Relaxed structures from a DFT study of Pd on Mo's site at the top of the slip by 1/2[1-11] on (110) in Mo (Im-3m)

They can include metastable forms and reference structures, such as a clean host or a free molecule. Learned potentials proposed many of the starting structures, and made any amorphous part.

A guest at one site (Mo119Pd), relaxed in r2SCAN with the slip held:
120
Lattice="7.2765 -5.1453 0 1.8191 10.2905 0 0.4548 -1.2863 22.4573" pbc="T T T"
Mo 5.458 -3.859 1.027
Mo 1.818 -1.286 1.026
Mo 4.549 -1.287 1.026
Mo 7.276 -1.287 1.026
Mo 0.91 1.286 1.029
Mo 3.638 1.286 1.028
Mo 6.367 1.286 1.027
Mo 2.729 3.86 1.024
Mo 5.458 3.859 1.027
Mo 8.186 3.859 1.025
Mo 1.819 6.431 1.027
Mo 4.548 6.432 1.029
Mo 7.28 -5.145 3.257
Mo 3.639 -2.572 3.255
Mo 6.363 -2.571 3.258
Mo 2.734 -0.002 3.258
Mo 5.457 -0.001 3.256
Mo 8.187 -0.001 3.254
Mo 1.816 2.572 3.258
Mo 4.545 2.573 3.254
Mo 7.276 2.573 3.255
Mo 3.638 5.145 3.256
Mo 6.369 5.144 3.254
Mo 2.727 7.719 3.255
Mo 5.457 -3.855 5.486
Mo 1.825 -1.292 5.49
Mo 4.548 -1.285 5.51
Mo 7.271 -1.282 5.489
Mo 0.91 1.287 5.48
Mo 3.637 1.281 5.486
Mo 6.366 1.29 5.481
Mo 2.731 3.863 5.478
Mo 5.457 3.858 5.49
Mo 8.185 3.855 5.477
Mo 1.819 6.432 5.488
Mo 4.549 6.429 5.481
Mo 7.258 -5.167 7.686
Mo 3.65 -2.582 7.713
Mo 6.4 -2.598 7.735
Mo 2.697 0.024 7.736
Mo 5.448 0.009 7.712
Mo 8.176 0.002 7.709
Mo 1.836 2.594 7.688
Mo 4.547 2.568 7.708
Mo 7.279 2.569 7.71
Mo 3.637 5.149 7.707
Mo 6.367 5.15 7.706
Mo 2.738 7.715 7.709
Mo 1.855 -1.364 9.931
Mo 4.551 -1.28 9.893
Mo 7.24 -1.215 9.934
Pd 0.909 1.283 9.885
Mo 6.41 1.333 9.942
Mo 2.673 3.796 9.918
Mo 5.456 3.86 9.907
Mo 8.24 3.926 9.92
Mo 1.82 6.43 9.945
Mo 4.507 6.387 9.941
Mo 5.411 -3.846 9.98
Mo 3.683 1.27 9.98
Mo 6.813 -3.83 12.296
Mo 5.924 -1.331 12.339
Mo 3.173 -1.241 12.33
Mo 2.279 1.263 12.292
Mo 4.097 3.857 12.333
Mo 6.821 3.853 12.336
Mo 5.012 1.295 12.376
Mo 7.723 1.258 12.376
Mo 1.391 3.885 12.373
Mo 5.905 6.419 12.378
Mo 3.19 6.461 12.373
Mo 2.246 8.982 12.373
Mo 7.733 -2.584 14.547
Mo 1.362 0.01 14.547
Mo 5.004 -2.573 14.562
Mo 4.089 0.001 14.56
Mo 6.824 -0.003 14.586
Mo 3.184 2.576 14.568
Mo 5.911 2.577 14.576
Mo 8.635 2.575 14.579
Mo 2.282 5.141 14.579
Mo 5.004 5.141 14.574
Mo 7.731 5.142 14.57
Mo 4.092 7.721 14.583
Mo 6.824 -3.857 16.786
Mo 3.184 -1.281 16.79
Mo 5.91 -1.29 16.79
Mo 2.272 1.285 16.786
Mo 5.002 1.287 16.795
Mo 7.731 1.283 16.796
Mo 1.367 3.857 16.795
Mo 4.092 3.858 16.796
Mo 6.823 3.859 16.796
Mo 3.185 6.435 16.795
Mo 5.912 6.431 16.795
Mo 2.273 9.006 16.796
Mo 5.004 -2.572 19.024
Mo 7.731 -2.574 19.023
Mo 1.364 0.002 19.023
Mo 4.091 -0.001 19.024
Mo 6.823 -0.001 19.023
Mo 3.184 2.574 19.025
Mo 5.912 2.571 19.025
Mo 8.641 2.573 19.027
Mo 2.273 5.144 19.027
Mo 5.004 5.147 19.026
Mo 7.731 5.146 19.024
Mo 4.091 7.718 19.024
Mo 6.823 -3.859 21.254
Mo 3.183 -1.286 21.253
Mo 5.912 -1.287 21.253
Mo 2.274 1.286 21.254
Mo 5.004 1.286 21.252
Mo 7.73 1.286 21.254
Mo 1.364 3.86 21.253
Mo 4.093 3.858 21.254
Mo 6.821 3.859 21.255
Mo 3.186 6.432 21.255
Mo 5.912 6.432 21.253
Mo 2.273 9.005 21.252

A guest at one site (Mo119Pd), relaxed in r2SCAN with the slip held:
120
Lattice="7.2765 -5.1453 0 1.8191 10.2905 0 0.4548 -1.2863 22.4573" pbc="T T T"
Mo 5.455 -3.858 1.03
Mo 1.822 -1.288 1.029
Mo 4.548 -1.288 1.027
Mo 7.277 -1.288 1.024
Mo 0.907 1.285 1.029
Mo 3.638 1.286 1.024
Mo 6.367 1.287 1.027
Mo 2.729 3.859 1.026
Mo 5.458 3.859 1.025
Mo 8.188 3.861 1.029
Mo 1.819 6.433 1.025
Mo 4.548 6.433 1.026
Mo 1.822 2.576 3.244
Mo 7.273 2.57 3.245
Mo 7.277 -5.146 3.254
Mo 3.639 -2.572 3.278
Mo 6.363 -2.571 3.253
Mo 2.73 -0.002 3.252
Mo 5.458 0 3.251
Mo 8.185 0 3.259
Mo 4.547 2.573 3.26
Mo 3.639 5.145 3.251
Mo 6.366 5.148 3.252
Mo 2.733 7.715 3.253
Mo 5.482 -3.881 5.517
Mo 1.795 -1.266 5.516
Mo 4.544 -1.286 5.482
Mo 7.273 -1.286 5.478
Mo 0.921 1.31 5.451
Mo 3.64 1.285 5.48
Mo 6.365 1.282 5.484
Mo 8.175 3.836 5.451
Mo 2.731 3.863 5.484
Mo 5.455 3.861 5.481
Mo 1.822 6.43 5.478
Mo 4.551 6.432 5.482
Pd 7.278 -5.145 7.748
Mo 3.638 -2.574 7.697
Mo 6.341 -2.527 7.706
Mo 2.773 0.003 7.717
Mo 5.473 0.019 7.703
Mo 8.186 0 7.703
Mo 1.788 2.538 7.7
Mo 4.548 2.573 7.702
Mo 7.306 2.607 7.7
Mo 3.622 5.125 7.703
Mo 6.324 5.143 7.719
Mo 2.753 7.673 7.705
Mo 5.496 -3.901 9.852
Mo 4.523 -1.294 9.945
Mo 7.276 -1.271 9.931
Mo 1.781 -1.246 9.853
Mo 3.642 1.284 9.923
Mo 6.351 1.276 9.919
Mo 2.745 3.872 9.922
Mo 5.451 3.859 9.928
Mo 1.821 6.419 9.929
Mo 4.573 6.436 9.946
Mo 0.911 1.38 9.982
Mo 8.185 3.768 9.983
Mo 6.824 -3.857 12.332
Mo 3.172 -1.305 12.328
Mo 7.729 1.297 12.343
Mo 1.367 3.846 12.347
Mo 5.925 6.453 12.328
Mo 2.269 9.001 12.333
Mo 5.921 -1.271 12.363
Mo 2.285 1.275 12.376
Mo 4.997 1.281 12.359
Mo 4.098 3.864 12.362
Mo 6.811 3.87 12.377
Mo 3.176 6.416 12.363
Mo 5.001 -2.574 14.566
Mo 7.733 -2.574 14.575
Mo 1.366 -0.003 14.569
Mo 4.097 -0.002 14.578
Mo 6.826 -0.001 14.574
Mo 3.184 2.572 14.579
Mo 5.913 2.571 14.578
Mo 8.642 2.575 14.575
Mo 2.268 5.147 14.574
Mo 4.998 5.147 14.579
Mo 7.729 5.149 14.57
Mo 4.093 7.718 14.566
Mo 6.821 -3.859 16.794
Mo 3.183 -1.287 16.793
Mo 5.914 -1.286 16.796
Mo 2.275 1.285 16.796
Mo 5.003 1.286 16.797
Mo 7.732 1.287 16.799
Mo 1.365 3.857 16.798
Mo 4.094 3.859 16.798
Mo 6.82 3.86 16.795
Mo 3.181 6.432 16.797
Mo 5.913 6.434 16.793
Mo 2.275 9.005 16.794
Mo 5.001 -2.573 19.026
Mo 7.731 -2.572 19.026
Mo 1.364 -0.001 19.026
Mo 4.094 0 19.025
Mo 6.822 0 19.025
Mo 3.183 2.572 19.027
Mo 5.912 2.573 19.029
Mo 8.639 2.573 19.026
Mo 2.275 5.145 19.028
Mo 5.003 5.145 19.025
Mo 7.732 5.146 19.026
Mo 4.094 7.718 19.026
Mo 6.822 -3.86 21.255
Mo 3.183 -1.286 21.256
Mo 5.912 -1.288 21.255
Mo 2.275 1.288 21.251
Mo 5.003 1.285 21.253
Mo 7.732 1.285 21.254
Mo 1.363 3.859 21.253
Mo 4.093 3.86 21.256
Mo 6.821 3.859 21.255
Mo 3.183 6.432 21.254
Mo 5.913 6.432 21.254
Mo 2.275 9.005 21.255

A guest at one site (Mo119Pd), relaxed in r2SCAN with the slip held:
120
Lattice="7.2765 -5.1453 0 1.8191 10.2905 0 0.4548 -1.2863 22.4573" pbc="T T T"
Mo 5.456 -3.858 1.024
Mo 1.823 -1.287 1.025
Mo 7.272 -1.286 1.025
Mo 0.91 1.287 1.024
Mo 3.64 1.284 1.024
Mo 6.368 1.285 1.023
Mo 2.732 3.863 1.016
Mo 5.457 3.859 1.031
Mo 8.183 3.855 1.016
Mo 1.819 6.432 1.032
Mo 4.548 6.432 1.024
Mo 4.548 -1.286 1.053
Mo 7.256 -5.174 3.214
Mo 3.641 -2.57 3.25
Mo 5.455 -0.002 3.249
Mo 1.837 2.599 3.213
Mo 6.399 -2.594 3.287
Mo 2.698 0.022 3.287
Mo 8.184 0.001 3.252
Mo 4.55 2.57 3.252
Mo 7.271 2.567 3.256
Mo 6.365 5.148 3.252
Mo 3.643 5.151 3.256
Mo 2.732 7.717 3.252
Mo 5.408 -3.856 5.489
Mo 1.839 -1.333 5.482
Mo 4.549 -1.286 5.481
Mo 7.255 -1.241 5.484
Pd 0.911 1.286 5.475
Mo 3.686 1.283 5.487
Mo 6.384 1.309 5.482
Mo 2.702 3.824 5.479
Mo 5.457 3.858 5.486
Mo 8.213 3.895 5.481
Mo 1.819 6.431 5.482
Mo 4.531 6.41 5.482
Mo 3.641 -2.573 7.711
Mo 6.4 -2.599 7.664
Mo 2.696 0.025 7.664
Mo 5.454 0 7.711
Mo 8.187 -0.001 7.707
Mo 4.552 2.571 7.702
Mo 7.276 2.569 7.703
Mo 3.639 5.148 7.703
Mo 6.362 5.147 7.703
Mo 2.729 7.719 7.707
Mo 7.27 -5.169 7.754
Mo 1.827 2.597 7.753
Mo 5.46 -3.861 9.93
Mo 1.833 -1.29 9.931
Mo 4.549 -1.287 9.878
Mo 7.26 -1.284 9.93
Mo 0.91 1.283 9.928
Mo 3.637 1.287 9.932
Mo 6.367 1.286 9.926
Mo 2.742 3.861 9.941
Mo 5.456 3.858 9.914
Mo 8.172 3.862 9.94
Mo 1.819 6.431 9.917
Mo 4.55 6.433 9.928
Mo 3.19 -1.282 12.346
Mo 5.905 -1.29 12.347
Mo 6.825 3.856 12.349
Mo 6.818 -3.86 12.353
Mo 2.277 1.291 12.354
Mo 5.006 1.287 12.357
Mo 7.733 1.282 12.352
Mo 1.359 3.853 12.36
Mo 4.091 3.859 12.351
Mo 3.181 6.436 12.353
Mo 5.908 6.431 12.359
Mo 2.281 9.008 12.362
Mo 5.003 -2.572 14.573
Mo 7.73 -2.574 14.575
Mo 1.366 0.002 14.574
Mo 4.093 -0.001 14.573
Mo 6.821 -0.001 14.576
Mo 3.185 2.573 14.578
Mo 5.913 2.572 14.572
Mo 8.639 2.573 14.576
Mo 2.274 5.144 14.573
Mo 5.003 5.146 14.574
Mo 7.73 5.145 14.575
Mo 4.093 7.718 14.575
Mo 6.821 -3.859 16.796
Mo 3.184 -1.287 16.796
Mo 5.911 -1.286 16.796
Mo 2.274 1.287 16.797
Mo 5.004 1.286 16.797
Mo 7.732 1.286 16.795
Mo 1.364 3.859 16.798
Mo 4.093 3.858 16.794
Mo 6.82 3.86 16.798
Mo 3.184 6.432 16.798
Mo 5.912 6.432 16.796
Mo 2.274 9.004 16.796
Mo 5.003 -2.572 19.027
Mo 7.732 -2.572 19.028
Mo 1.365 0 19.027
Mo 4.092 -0.001 19.028
Mo 6.822 0 19.029
Mo 3.185 2.572 19.024
Mo 5.912 2.573 19.025
Mo 8.64 2.573 19.026
Mo 2.274 5.145 19.026
Mo 5.003 5.146 19.029
Mo 7.732 5.145 19.027
Mo 4.092 7.717 19.027
Mo 6.82 -3.857 21.258
Mo 3.187 -1.288 21.257
Mo 5.911 -1.289 21.255
Mo 2.272 1.285 21.257
Mo 5.001 1.287 21.252
Mo 7.731 1.286 21.254
Mo 1.365 3.858 21.252
Mo 4.093 3.859 21.255
Mo 6.823 3.859 21.252
Mo 3.184 6.433 21.253
Mo 5.912 6.433 21.254
Mo 2.275 9.005 21.256

A guest at one site (Mo119Pd), relaxed in r2SCAN with the slip held:
120
Lattice="7.2765 -5.1453 0 1.8191 10.2905 0 0.4548 -1.2863 22.4573" pbc="T T T"
Mo 4.547 -1.289 1.021
Mo 7.274 -1.286 1.026
Mo 0.929 1.313 0.985
Mo 3.64 1.284 1.025
Mo 6.363 1.282 1.028
Mo 8.168 3.833 0.985
Mo 2.733 3.865 1.028
Mo 5.455 3.861 1.025
Mo 1.821 6.43 1.025
Mo 4.549 6.435 1.021
Mo 5.488 -3.882 1.062
Mo 1.788 -1.264 1.063
Pd 7.274 -5.146 3.249
Mo 3.639 -2.574 3.253
Mo 6.349 -2.529 3.253
Mo 2.781 -0.005 3.251
Mo 5.475 0.024 3.255
Mo 8.186 0.001 3.254
Mo 1.791 2.532 3.254
Mo 4.548 2.574 3.254
Mo 7.304 2.613 3.254
Mo 3.621 5.12 3.255
Mo 6.315 5.151 3.251
Mo 2.749 7.674 3.253
Mo 5.488 -3.88 5.445
Mo 1.789 -1.265 5.446
Mo 4.547 -1.29 5.486
Mo 7.274 -1.286 5.484
Mo 0.926 1.312 5.524
Mo 3.64 1.284 5.484
Mo 6.364 1.282 5.481
Mo 8.17 3.834 5.523
Mo 2.732 3.864 5.481
Mo 5.455 3.861 5.484
Mo 1.821 6.431 5.484
Mo 4.548 6.434 5.487
Mo 7.277 -5.145 7.704
Mo 3.639 -2.572 7.674
Mo 6.363 -2.571 7.708
Mo 2.733 -0.004 7.708
Mo 5.458 -0.002 7.704
Mo 8.186 0.001 7.701
Mo 1.825 2.577 7.714
Mo 4.548 2.572 7.7
Mo 7.271 2.568 7.715
Mo 3.638 5.147 7.704
Mo 6.363 5.149 7.707
Mo 2.733 7.716 7.707
Mo 5.454 -3.857 9.919
Mo 1.821 -1.288 9.919
Mo 4.546 -1.289 9.928
Mo 7.28 -1.288 9.926
Mo 0.906 1.283 9.922
Mo 3.639 1.283 9.926
Mo 6.368 1.288 9.926
Mo 2.727 3.86 9.925
Mo 5.457 3.862 9.927
Mo 8.19 3.86 9.92
Mo 1.818 6.437 9.928
Mo 4.55 6.432 9.926
Mo 6.822 -3.854 12.353
Mo 3.181 -1.284 12.356
Mo 5.909 -1.285 12.352
Mo 2.273 1.286 12.357
Mo 5.003 1.284 12.354
Mo 7.731 1.284 12.356
Mo 1.367 3.858 12.354
Mo 4.094 3.858 12.356
Mo 6.82 3.86 12.354
Mo 3.186 6.432 12.354
Mo 5.912 6.431 12.354
Mo 2.274 9.003 12.352
Mo 5.002 -2.573 14.575
Mo 7.73 -2.571 14.576
Mo 1.362 0 14.574
Mo 4.094 0 14.577
Mo 6.822 0 14.573
Mo 3.183 2.572 14.574
Mo 5.912 2.574 14.578
Mo 8.64 2.572 14.573
Mo 2.275 5.145 14.577
Mo 5.004 5.145 14.575
Mo 7.732 5.146 14.574
Mo 4.093 7.718 14.575
Mo 6.822 -3.859 16.798
Mo 3.182 -1.286 16.798
Mo 5.911 -1.286 16.799
Mo 2.274 1.288 16.795
Mo 5.003 1.285 16.795
Mo 7.732 1.286 16.796
Mo 1.365 3.858 16.795
Mo 4.094 3.86 16.8
Mo 6.822 3.858 16.797
Mo 3.183 6.432 16.797
Mo 5.913 6.432 16.797
Mo 2.274 9.005 16.797
Mo 5.002 -2.574 19.027
Mo 7.731 -2.573 19.026
Mo 1.363 -0.002 19.03
Mo 4.092 -0.001 19.025
Mo 6.822 0 19.027
Mo 3.183 2.573 19.027
Mo 5.913 2.573 19.026
Mo 8.642 2.574 19.029
Mo 2.274 5.147 19.026
Mo 5.003 5.146 19.027
Mo 7.729 5.147 19.031
Mo 4.096 7.716 19.03
Mo 2.277 1.29 21.243
Mo 7.729 1.281 21.244
Mo 6.818 -3.858 21.252
Mo 3.187 -1.289 21.252
Mo 5.912 -1.287 21.254
Mo 5.002 1.287 21.26
Mo 1.364 3.859 21.26
Mo 4.093 3.86 21.253
Mo 6.819 3.861 21.252
Mo 3.188 6.43 21.252
Mo 5.912 6.432 21.282
Mo 2.274 9.004 21.253

A guest at one site (Mo119Pd), relaxed in r2SCAN with the slip held:
120
Lattice="7.2765 -5.1453 0 1.8191 10.2905 0 0.4548 -1.2863 22.4573" pbc="T T T"
Mo 5.405 -3.855 1.027
Mo 1.839 -1.329 1.025
Mo 4.548 -1.286 1.027
Mo 7.256 -1.243 1.026
Pd 0.911 1.288 1.023
Mo 3.69 1.282 1.023
Mo 6.383 1.309 1.026
Mo 2.702 3.82 1.025
Mo 5.456 3.858 1.025
Mo 8.214 3.898 1.025
Mo 1.819 6.431 1.025
Mo 4.532 6.409 1.025
Mo 6.399 -2.594 3.218
Mo 2.696 0.021 3.218
Mo 7.257 -5.17 3.292
Mo 3.638 -2.569 3.257
Mo 5.457 -0.004 3.257
Mo 8.184 0.002 3.253
Mo 1.838 2.598 3.291
Mo 4.549 2.571 3.254
Mo 7.273 2.566 3.251
Mo 6.365 5.148 3.254
Mo 3.642 5.151 3.251
Mo 2.731 7.717 3.253
Mo 5.455 -3.855 5.484
Mo 1.821 -1.287 5.485
Mo 4.547 -1.287 5.457
Mo 7.274 -1.285 5.485
Mo 0.909 1.287 5.485
Mo 3.641 1.283 5.484
Mo 6.366 1.285 5.484
Mo 2.732 3.863 5.493
Mo 5.458 3.859 5.477
Mo 8.183 3.854 5.492
Mo 1.819 6.431 5.479
Mo 4.549 6.432 5.484
Mo 7.278 -5.144 7.702
Mo 3.638 -2.57 7.705
Mo 6.364 -2.571 7.702
Mo 2.731 -0.002 7.7
Mo 5.457 -0.001 7.705
Mo 8.186 -0.002 7.705
Mo 1.819 2.571 7.703
Mo 4.546 2.573 7.705
Mo 7.277 2.573 7.705
Mo 3.639 5.146 7.706
Mo 6.369 5.145 7.705
Mo 2.727 7.718 7.705
Mo 5.457 -3.857 9.923
Mo 1.819 -1.286 9.924
Mo 4.548 -1.287 9.924
Mo 7.278 -1.285 9.925
Mo 0.907 1.284 9.925
Mo 3.638 1.286 9.924
Mo 6.366 1.287 9.919
Mo 2.73 3.857 9.929
Mo 5.459 3.861 9.928
Mo 8.185 3.857 9.93
Mo 1.819 6.433 9.926
Mo 4.548 6.431 9.921
Mo 6.822 -3.858 12.355
Mo 3.183 -1.288 12.354
Mo 5.912 -1.285 12.355
Mo 2.273 1.288 12.355
Mo 5.004 1.287 12.353
Mo 7.734 1.285 12.352
Mo 1.362 3.861 12.358
Mo 4.092 3.859 12.355
Mo 6.822 3.858 12.36
Mo 3.184 6.431 12.358
Mo 5.912 6.428 12.351
Mo 2.274 9.006 12.356
Mo 5.002 -2.572 14.577
Mo 7.731 -2.573 14.577
Mo 1.365 0 14.576
Mo 4.092 0 14.575
Mo 6.82 0.001 14.578
Mo 3.184 2.572 14.574
Mo 5.913 2.572 14.573
Mo 8.641 2.572 14.576
Mo 2.275 5.146 14.573
Mo 5.003 5.145 14.579
Mo 7.731 5.146 14.576
Mo 4.094 7.718 14.574
Mo 6.82 -3.859 16.801
Mo 3.186 -1.287 16.801
Mo 5.912 -1.288 16.796
Mo 2.272 1.285 16.8
Mo 5.001 1.286 16.796
Mo 7.732 1.286 16.796
Mo 1.364 3.858 16.796
Mo 4.094 3.859 16.797
Mo 6.823 3.859 16.796
Mo 3.184 6.433 16.797
Mo 5.912 6.433 16.796
Mo 2.276 9.006 16.799
Mo 7.727 -2.571 19.024
Mo 1.365 0 19.027
Mo 4.096 -0.003 19.024
Mo 6.822 0.001 19.026
Mo 3.185 2.576 19.016
Mo 5.912 2.572 19.032
Mo 8.64 2.57 19.017
Mo 2.274 5.145 19.032
Mo 5.002 5.144 19.026
Mo 7.729 5.149 19.024
Mo 4.096 7.716 19.025
Mo 5.003 -2.573 19.054
Mo 5.911 -1.289 21.249
Mo 2.294 1.312 21.212
Mo 2.252 8.977 21.213
Mo 6.854 -3.881 21.29
Mo 3.152 -1.264 21.29
Mo 5.004 1.285 21.252
Mo 7.726 1.28 21.256
Mo 1.362 3.86 21.254
Mo 4.097 3.866 21.255
Mo 6.821 3.861 21.253
Mo 3.186 6.431 21.253
Mo 5.914 6.435 21.25
